Relaxed structures from a DFT study of Ga on Al's site at the threading edge (a-type) dislocation in AlN (P63mc)

They can include metastable forms and reference structures, such as a clean host or a free molecule. Learned potentials proposed many of the starting structures, and made any amorphous part.

The defect in the dipole's cell (Al339GaN340, charge -2), relaxed in r2SCAN:
680
Lattice="26.4386 0 -0.0002 1.6211 26.9622 -0.0001 0 0 9.9566" pbc="T T T"
Al 19.923 22.041 0.03
N 20.842 19.004 1.739
N 8.986 9.061 1.827
N 22.208 16.238 1.845
N 19.894 22.029 1.796
N 22.179 0.149 1.898
N 18.907 0.195 1.899
N 25.489 0.263 1.899
N 2.375 0.435 1.898
N 15.572 0.392 1.897
N 5.691 0.606 1.9
N 12.261 0.577 1.899
N 8.976 0.675 1.901
N 20.564 2.822 1.896
N 23.797 2.83 1.898
N 0.633 2.939 1.899
N 17.317 2.906 1.899
N 3.951 3.11 1.901
N 14.009 3.089 1.9
N 7.31 3.314 1.904
N 10.658 3.305 1.904
N 19.006 5.521 1.895
N 22.183 5.482 1.894
N 25.369 5.523 1.897
N 2.157 5.649 1.902
N 15.8 5.641 1.901
N 5.454 5.866 1.91
N 12.514 5.862 1.91
N 8.978 6.253 1.937
N 20.66 8.191 1.885
N 23.722 8.186 1.886
N 17.618 8.288 1.886
N 26.776 8.276 1.888
N 3.338 8.461 1.886
N 14.629 8.468 1.884
N 6.213 8.75 1.862
N 11.758 8.75 1.862
N 22.196 10.887 1.875
N 25.181 10.94 1.879
N 19.215 10.96 1.876
N 1.69 11.118 1.882
N 16.275 11.141 1.878
N 4.594 11.368 1.878
N 13.374 11.377 1.875
N 7.489 11.617 1.864
N 10.482 11.619 1.863
N 20.723 13.618 1.86
N 23.678 13.597 1.865
N 17.804 13.812 1.869
N 26.599 13.776 1.875
N 3.066 14.019 1.882
N 14.898 14.04 1.875
N 5.992 14.231 1.877
N 11.975 14.239 1.874
N 8.984 14.306 1.874
N 25.092 16.413 1.856
N 19.305 16.456 1.853
N 1.543 16.678 1.881
N 16.414 16.712 1.867
N 4.482 16.875 1.882
N 13.477 16.892 1.875
N 7.475 16.979 1.881
N 10.488 16.984 1.879
N 23.554 19.046 1.855
N 26.375 19.325 1.875
N 18.007 19.372 1.855
N 2.893 19.512 1.883
N 15.05 19.543 1.87
N 5.919 19.631 1.885
N 12.032 19.648 1.88
N 8.977 19.678 1.884
N 24.202 21.849 1.908
N 16.844 22.128 1.874
N 27.455 22.065 1.879
N 4.214 22.222 1.89
N 7.388 22.317 1.89
N 10.547 22.335 1.888
N 13.697 22.272 1.883
N 22.155 24.403 1.902
N 25.543 24.543 1.899
N 2.439 24.735 1.896
N 18.73 24.681 1.893
N 15.442 24.837 1.889
N 5.721 24.893 1.896
N 8.966 24.978 1.895
N 12.194 24.959 1.893
Al 22.159 18.017 2.428
Al 19.392 18.278 2.448
Al 18.929 1.995 2.476
Al 22.176 1.952 2.475
Al 25.451 2.054 2.478
Al 2.323 2.222 2.479
Al 15.629 2.175 2.478
Al 5.659 2.404 2.479
Al 12.306 2.375 2.478
Al 8.983 2.485 2.478
Al 20.585 4.617 2.479
Al 23.78 4.626 2.48
Al 0.567 4.728 2.482
Al 17.38 4.701 2.48
Al 3.843 4.894 2.485
Al 14.12 4.874 2.484
Al 7.207 5.102 2.503
Al 10.771 5.091 2.506
Al 19.108 7.318 2.482
Al 22.188 7.277 2.482
Al 25.276 7.318 2.484
Al 1.906 7.438 2.488
Al 16.055 7.435 2.485
Al 4.906 7.629 2.49
Al 13.066 7.626 2.489
Al 7.731 7.932 2.497
Al 10.241 7.932 2.497
Al 20.685 9.986 2.479
Al 23.701 9.98 2.481
Al 17.693 10.087 2.48
Al 26.705 10.072 2.484
Al 3.222 10.259 2.484
Al 14.748 10.271 2.48
Al 6.123 10.524 2.481
Al 11.849 10.527 2.479
Al 8.986 10.759 2.479
Al 22.194 12.675 2.473
Al 25.179 12.728 2.479
Al 19.217 12.753 2.472
Al 1.678 12.916 2.481
Al 16.291 12.944 2.475
Al 4.589 13.157 2.483
Al 13.382 13.169 2.478
Al 7.505 13.368 2.485
Al 10.467 13.371 2.483
Al 20.705 15.402 2.458
Al 23.685 15.374 2.469
Al 17.805 15.614 2.468
Al 26.599 15.569 2.477
Al 3.064 15.815 2.483
Al 14.903 15.841 2.473
Al 6.002 16.007 2.485
Al 11.966 16.017 2.48
Al 8.985 16.077 2.483
Al 25.03 18.191 2.474
Al 1.463 18.476 2.481
Al 16.496 18.517 2.463
Al 4.433 18.661 2.482
Al 13.524 18.681 2.474
Al 7.459 18.761 2.481
Al 10.502 18.767 2.479
Al 18.423 21.143 2.454
Al 25.926 21.079 2.467
Al 2.658 21.289 2.47
Al 15.249 21.327 2.464
Al 5.824 21.414 2.475
Al 12.112 21.434 2.472
Al 8.973 21.463 2.475
Al 23.898 23.608 2.474
Al 20.358 23.653 2.464
Al 27.26 23.833 2.469
Al 17.057 23.903 2.457
Al 4.114 24.003 2.473
Al 7.361 24.104 2.475
Al 10.578 24.124 2.473
Al 13.797 24.057 2.468
Al 22.152 26.229 2.469
Al 25.475 26.332 2.472
Al 18.818 26.438 2.478
Al 2.368 26.516 2.475
Al 15.508 26.624 2.471
Al 5.684 26.682 2.475
Al 8.967 26.774 2.475
Al 12.225 26.755 2.473
Ga 22.937 20.637 2.99
N 7.7 7.844 4.349
N 10.272 7.841 4.349
N 8.987 10.729 4.336
N 23.706 15.338 4.344
N 20.708 15.373 4.336
N 22.238 17.981 4.303
N 25.119 18.119 4.342
N 19.402 18.247 4.343
N 18.927 2.021 4.388
N 22.181 1.978 4.387
N 25.455 2.081 4.387
N 15.626 2.204 4.389
N 2.327 2.255 4.389
N 5.664 2.434 4.394
N 12.297 2.406 4.393
N 8.982 2.51 4.394
N 20.587 4.63 4.384
N 23.782 4.642 4.384
N 0.566 4.747 4.386
N 17.382 4.716 4.386
N 3.84 4.917 4.391
N 14.122 4.895 4.391
N 7.222 5.135 4.398
N 10.749 5.127 4.399
N 19.112 7.314 4.375
N 22.189 7.276 4.375
N 25.273 7.317 4.376
N 1.894 7.43 4.375
N 16.069 7.424 4.374
N 4.876 7.604 4.369
N 13.096 7.6 4.369
N 20.683 9.972 4.367
N 23.704 9.966 4.369
N 17.688 10.068 4.368
N 26.712 10.054 4.372
N 3.231 10.236 4.372
N 14.742 10.248 4.37
N 6.129 10.494 4.362
N 11.845 10.496 4.36
N 19.207 12.73 4.358
N 22.195 12.652 4.357
N 25.194 12.702 4.363
N 1.701 12.885 4.37
N 16.278 12.92 4.366
N 4.607 13.131 4.37
N 13.367 13.144 4.365
N 7.514 13.346 4.359
N 10.459 13.349 4.358
N 26.634 15.525 4.363
N 17.8 15.592 4.357
N 3.088 15.789 4.372
N 14.891 15.815 4.363
N 6.016 15.989 4.369
N 11.957 15.998 4.365
N 8.986 16.063 4.367
N 1.503 18.45 4.37
N 16.492 18.492 4.354
N 4.452 18.649 4.375
N 13.519 18.668 4.368
N 7.466 18.754 4.374
N 10.501 18.76 4.372
N 21.503 20.817 4.363
N 18.375 21.148 4.361
N 26.054 21.09 4.384
N 2.698 21.297 4.385
N 15.24 21.331 4.373
N 5.836 21.421 4.382
N 12.108 21.439 4.377
N 8.975 21.469 4.38
N 23.91 23.59 4.397
N 20.379 23.745 4.373
N 17.043 23.94 4.376
N 27.279 23.871 4.389
N 4.124 24.031 4.387
N 7.364 24.125 4.385
N 10.575 24.141 4.383
N 13.789 24.078 4.38
N 22.164 26.262 4.39
N 25.48 26.357 4.389
N 18.817 26.47 4.39
N 2.376 26.556 4.387
N 5.691 26.714 4.389
N 15.498 26.658 4.386
N 8.968 26.799 4.388
N 12.219 26.78 4.387
Al 5.44 5.874 4.945
Al 12.532 5.866 4.945
Al 8.983 6.306 4.866
Al 8.987 9.003 4.949
Al 22.214 16.265 4.928
Al 19.336 16.484 4.946
Al 23.621 19.024 4.932
Al 20.944 19.157 4.945
Al 18.066 19.37 4.936
Al 20.144 21.898 4.949
Al 22.14 24.393 4.948
Al 18.905 0.197 4.957
Al 22.176 0.158 4.96
Al 25.482 0.279 4.964
Al 15.583 0.396 4.963
Al 2.374 0.462 4.966
Al 5.693 0.627 4.965
Al 12.267 0.591 4.962
Al 8.98 0.69 4.963
Al 20.563 2.83 4.963
Al 23.795 2.845 4.964
Al 17.319 2.917 4.962
Al 0.629 2.959 4.965
Al 3.948 3.134 4.964
Al 14.016 3.104 4.962
Al 7.311 3.337 4.957
Al 10.661 3.326 4.957
Al 19.011 5.527 4.964
Al 22.182 5.489 4.965
Al 25.363 5.533 4.965
Al 15.813 5.647 4.96
Al 2.145 5.659 4.962
Al 20.661 8.191 4.967
Al 23.72 8.186 4.968
Al 17.623 8.282 4.967
Al 26.771 8.272 4.97
Al 3.33 8.448 4.971
Al 14.639 8.454 4.969
Al 6.217 8.715 4.963
Al 11.756 8.715 4.962
Al 22.194 10.885 4.967
Al 25.184 10.932 4.97
Al 19.212 10.956 4.965
Al 1.698 11.102 4.972
Al 16.271 11.13 4.966
Al 4.604 11.347 4.97
Al 13.367 11.357 4.967
Al 7.501 11.59 4.968
Al 10.473 11.592 4.967
Al 20.721 13.623 4.958
Al 23.68 13.594 4.964
Al 17.804 13.812 4.961
Al 26.612 13.756 4.97
Al 3.079 14 4.97
Al 14.893 14.026 4.964
Al 6.005 14.213 4.972
Al 11.968 14.223 4.968
Al 8.987 14.292 4.97
Al 25.105 16.385 4.969
Al 1.549 16.66 4.968
Al 16.428 16.704 4.957
Al 4.49 16.861 4.973
Al 13.483 16.88 4.966
Al 7.48 16.97 4.972
Al 10.492 16.976 4.97
Al 26.381 19.306 4.966
Al 2.895 19.505 4.975
Al 15.082 19.536 4.962
Al 5.921 19.628 4.974
Al 12.046 19.644 4.968
Al 8.983 19.676 4.971
Al 24.283 21.724 4.954
Al 16.897 22.131 4.954
Al 27.491 22.083 4.984
Al 4.221 22.235 4.973
Al 7.392 22.327 4.97
Al 10.556 22.342 4.967
Al 13.718 22.275 4.963
Al 25.528 24.538 4.962
Al 18.767 24.642 4.957
Al 2.435 24.762 4.967
Al 15.459 24.845 4.959
Al 5.722 24.914 4.968
Al 8.97 24.993 4.966
Al 12.203 24.97 4.963
N 6.214 8.749 6.841
N 11.758 8.75 6.84
N 8.987 9.061 6.805
N 7.489 11.617 6.842
N 10.482 11.62 6.841
N 20.724 13.618 6.837
N 23.68 13.591 6.841
N 17.815 13.828 6.85
N 22.212 16.213 6.789
N 25.094 16.408 6.849
N 19.345 16.498 6.83
N 16.428 16.719 6.845
N 23.573 19.008 6.786
N 18.042 19.381 6.818
N 20.033 21.967 6.822
N 22.18 0.147 6.877
N 18.908 0.192 6.875
N 25.485 0.256 6.878
N 2.374 0.433 6.877
N 15.574 0.386 6.876
N 5.691 0.605 6.879
N 12.261 0.576 6.877
N 8.976 0.674 6.88
N 20.564 2.821 6.874
N 23.797 2.829 6.876
N 0.632 2.937 6.878
N 17.317 2.905 6.877
N 3.95 3.109 6.879
N 14.01 3.088 6.879
N 7.31 3.314 6.882
N 10.658 3.305 6.882
N 19.006 5.521 6.874
N 22.183 5.481 6.872
N 25.369 5.522 6.875
N 2.156 5.648 6.88
N 15.8 5.641 6.879
N 5.453 5.866 6.888
N 12.514 5.862 6.888
N 8.978 6.253 6.915
N 20.66 8.191 6.863
N 23.722 8.185 6.865
N 17.618 8.289 6.864
N 26.776 8.275 6.866
N 3.338 8.461 6.864
N 14.631 8.47 6.862
N 22.196 10.886 6.853
N 25.182 10.937 6.857
N 19.216 10.962 6.853
N 1.69 11.117 6.861
N 16.278 11.147 6.858
N 4.594 11.367 6.857
N 13.376 11.379 6.853
N 26.6 13.774 6.856
N 3.066 14.019 6.86
N 14.902 14.044 6.853
N 5.992 14.231 6.856
N 11.977 14.24 6.852
N 8.985 14.306 6.853
N 1.543 16.678 6.858
N 4.483 16.875 6.861
N 13.485 16.893 6.853
N 7.477 16.979 6.86
N 10.491 16.984 6.857
N 20.975 19.168 6.851
N 26.375 19.323 6.854
N 2.893 19.511 6.863
N 15.069 19.543 6.85
N 5.92 19.63 6.864
N 12.039 19.648 6.859
N 8.98 19.678 6.863
N 24.116 21.784 6.854
N 16.868 22.132 6.856
N 27.436 22.056 6.887
N 4.209 22.22 6.874
N 7.388 22.316 6.871
N 10.549 22.335 6.868
N 13.705 22.271 6.864
N 22.153 24.404 6.873
N 25.53 24.521 6.879
N 2.435 24.731 6.876
N 18.74 24.661 6.867
N 15.445 24.835 6.869
N 5.72 24.892 6.875
N 8.966 24.978 6.874
N 12.195 24.958 6.872
Al 22.194 12.672 7.45
Al 19.219 12.754 7.45
Al 20.713 15.396 7.436
Al 23.686 15.36 7.446
Al 17.83 15.64 7.44
Al 22.209 17.942 7.398
Al 19.449 18.329 7.401
Al 16.526 18.524 7.438
Al 22.58 20.527 7.364
Al 25.863 21.062 7.448
Al 18.462 21.157 7.376
Al 15.264 21.328 7.436
Al 12.117 21.434 7.45
Al 20.368 23.65 7.405
Al 23.867 23.575 7.427
Al 17.061 23.905 7.433
Al 13.799 24.057 7.446
Al 22.153 26.228 7.441
Al 25.468 26.32 7.449
Al 18.822 26.428 7.443
Al 15.508 26.623 7.449
Al 18.929 1.993 7.452
Al 22.176 1.951 7.453
Al 25.449 2.05 7.456
Al 2.322 2.22 7.458
Al 15.631 2.172 7.455
Al 5.659 2.404 7.458
Al 12.306 2.374 7.456
Al 8.983 2.484 7.457
Al 20.585 4.616 7.457
Al 23.781 4.625 7.458
Al 0.567 4.727 7.46
Al 17.38 4.7 7.458
Al 3.842 4.893 7.463
Al 14.121 4.874 7.462
Al 7.207 5.102 7.482
Al 10.771 5.091 7.484
Al 19.108 7.317 7.46
Al 22.188 7.277 7.46
Al 25.276 7.318 7.462
Al 1.906 7.438 7.466
Al 16.056 7.435 7.463
Al 4.906 7.628 7.469
Al 13.066 7.627 7.467
Al 7.732 7.932 7.475
Al 10.242 7.932 7.475
Al 20.685 9.986 7.457
Al 23.701 9.979 7.459
Al 17.694 10.088 7.458
Al 26.705 10.07 7.463
Al 3.223 10.259 7.463
Al 14.75 10.274 7.458
Al 6.124 10.524 7.459
Al 11.85 10.528 7.457
Al 8.987 10.759 7.457
Al 25.18 12.724 7.457
Al 1.679 12.915 7.461
Al 16.298 12.953 7.452
Al 4.589 13.157 7.461
Al 13.386 13.172 7.456
Al 7.505 13.369 7.463
Al 10.469 13.372 7.461
Al 26.603 15.567 7.459
Al 3.064 15.816 7.46
Al 14.915 15.845 7.45
Al 6.003 16.007 7.463
Al 11.971 16.018 7.458
Al 8.987 16.078 7.461
Al 25.034 18.193 7.451
Al 1.461 18.477 7.459
Al 4.432 18.661 7.461
Al 13.536 18.682 7.451
Al 7.46 18.761 7.46
Al 10.506 18.767 7.457
Al 2.648 21.284 7.457
Al 5.822 21.413 7.456
Al 8.974 21.463 7.455
Al 27.251 23.83 7.452
Al 4.111 24.002 7.454
Al 7.36 24.104 7.454
Al 10.578 24.124 7.452
Al 2.365 26.513 7.455
Al 5.684 26.681 7.455
Al 8.967 26.774 7.454
Al 12.225 26.754 7.452
N 4.875 7.604 9.347
N 13.096 7.601 9.347
N 7.699 7.844 9.327
N 10.272 7.841 9.327
N 20.682 9.97 9.345
N 23.705 9.965 9.347
N 17.686 10.066 9.346
N 26.713 10.054 9.35
N 14.742 10.248 9.347
N 6.128 10.495 9.34
N 11.844 10.496 9.338
N 8.986 10.729 9.314
N 22.194 12.646 9.335
N 19.202 12.722 9.335
N 25.195 12.7 9.341
N 1.695 12.893 9.349
N 16.277 12.921 9.342
N 4.604 13.134 9.348
N 13.367 13.144 9.344
N 7.513 13.347 9.338
N 10.459 13.349 9.336
N 23.699 15.324 9.322
N 20.695 15.352 9.316
N 26.614 15.546 9.343
N 17.8 15.596 9.327
N 14.891 15.816 9.341
N 6.011 15.991 9.348
N 11.956 15.999 9.343
N 8.984 16.064 9.345
N 22.22 17.879 9.255
N 19.386 18.248 9.272
N 25.02 18.176 9.328
N 16.5 18.496 9.332
N 13.521 18.668 9.344
N 10.499 18.76 9.35
N 22.647 20.626 9.287
N 18.408 21.13 9.306
N 15.251 21.328 9.347
N 20.386 23.74 9.335
N 18.925 2.026 9.365
N 22.18 1.98 9.365
N 25.455 2.08 9.365
N 15.626 2.206 9.366
N 2.325 2.252 9.367
N 5.663 2.433 9.372
N 12.297 2.405 9.371
N 8.982 2.509 9.372
N 20.587 4.632 9.361
N 23.783 4.642 9.362
N 0.566 4.746 9.364
N 17.381 4.718 9.363
N 3.839 4.916 9.369
N 14.121 4.896 9.369
N 7.221 5.135 9.376
N 10.749 5.127 9.377
N 19.112 7.314 9.353
N 22.189 7.276 9.353
N 25.274 7.317 9.354
N 1.894 7.431 9.353
N 16.068 7.424 9.352
N 3.229 10.239 9.351
N 3.077 15.794 9.35
N 1.456 18.458 9.351
N 4.432 18.651 9.354
N 7.459 18.755 9.353
N 25.858 21.081 9.369
N 2.644 21.292 9.365
N 5.819 21.42 9.361
N 12.11 21.438 9.355
N 8.971 21.469 9.358
N 23.869 23.628 9.363
N 17.052 23.934 9.356
N 27.252 23.863 9.366
N 4.113 24.026 9.365
N 7.361 24.123 9.363
N 10.575 24.14 9.361
N 13.791 24.077 9.358
N 22.153 26.274 9.366
N 25.475 26.36 9.365
N 2.371 26.548 9.366
N 18.818 26.476 9.36
N 5.688 26.71 9.367
N 15.5 26.656 9.364
N 8.967 26.798 9.366
N 12.219 26.779 9.365
Al 8.983 6.306 9.844
Al 18.902 0.209 9.938
Al 22.174 0.163 9.938
Al 25.479 0.278 9.941
Al 15.581 0.401 9.941
Al 2.37 0.458 9.944
Al 5.691 0.625 9.943
Al 12.267 0.591 9.94
Al 8.98 0.689 9.941
Al 20.562 2.833 9.941
Al 23.795 2.845 9.942
Al 17.317 2.92 9.941
Al 0.629 2.958 9.943
Al 3.947 3.133 9.942
Al 14.015 3.105 9.94
Al 7.311 3.337 9.936
Al 10.661 3.326 9.935
Al 19.011 5.527 9.942
Al 22.182 5.489 9.943
Al 25.363 5.533 9.943
Al 15.812 5.648 9.938
Al 2.145 5.659 9.94
Al 5.439 5.874 9.923
Al 12.531 5.866 9.923
Al 20.66 8.19 9.945
Al 23.72 8.185 9.946
Al 17.622 8.281 9.946
Al 26.771 8.272 9.948
Al 3.329 8.449 9.949
Al 14.639 8.455 9.946
Al 6.217 8.716 9.941
Al 11.756 8.715 9.94
Al 8.986 9.003 9.927
Al 22.194 10.881 9.945
Al 25.185 10.931 9.949
Al 19.209 10.952 9.944
Al 1.696 11.106 9.949
Al 16.271 11.131 9.943
Al 4.604 11.348 9.949
Al 13.367 11.358 9.945
Al 7.5 11.59 9.947
Al 10.473 11.592 9.945
Al 20.715 13.607 9.939
Al 23.68 13.584 9.945
Al 17.803 13.813 9.936
Al 26.604 13.768 9.947
Al 3.076 14.003 9.949
Al 14.892 14.026 9.942
Al 11.967 14.223 9.946
Al 8.986 14.293 9.948
Al 22.202 16.211 9.944
Al 25.076 16.411 9.937
Al 19.332 16.478 9.928
Al 1.538 16.665 9.95
Al 16.427 16.704 9.935
Al 13.482 16.88 9.944
Al 10.49 16.976 9.948
Al 20.946 19 9.928
Al 23.478 19.029 9.941
Al 18.072 19.354 9.934
Al 15.082 19.533 9.94
Al 12.045 19.643 9.946
Al 8.979 19.676 9.949
Al 24.031 21.792 9.949
Al 16.892 22.128 9.938
Al 27.399 22.064 9.937
Al 4.193 22.229 9.947
Al 7.384 22.325 9.947
Al 10.554 22.34 9.945
Al 13.721 22.274 9.94
Al 22.141 24.424 9.934
Al 25.51 24.541 9.938
Al 18.752 24.674 9.948
Al 2.422 24.751 9.945
Al 15.458 24.845 9.939
Al 5.716 24.909 9.945
Al 8.968 24.991 9.944
Al 12.203 24.969 9.941
Al 6.003 14.214 9.95
Al 4.483 16.862 9.952
Al 7.477 16.97 9.951
Al 26.319 19.31 9.952
Al 2.865 19.501 9.954
Al 5.91 19.627 9.952
